Relaxed surfaces of Ti3Rh2AuAg (Cmmm)

Miller indices refer to the conventional cell with roughly a = 25.3 Å, b = 4.2 Å, c = 4.2 Å. A slab's termination, or an adsorbate's site, needn't be the most stable one. Unless it was free, the lattice is the bulk crystal's, which may come from another functional.

A (100) slab (2 Ag, 2 Au, 4 Rh and 6 Ti atoms, net moment 3.1 μB), relaxed in r2SCAN:
14
Lattice="4.1555 0 0 0 4.1611 0 0 0 25.5811" pbc="T T F"
Ag 2.078 0 7.373
Au 0 2.081 7.598
Ti 0 0 9.413
Ti 2.078 2.081 9.413
Rh 2.078 0 11.183
Rh 0 2.081 11.211
Ti 0 0 12.791
Ti 2.078 2.081 12.791
Rh 2.078 0 14.398
Rh 0 2.081 14.37
Ti 0 0 16.168
Ti 2.078 2.081 16.168
Au 0 2.081 17.983
Ag 2.078 0 18.209
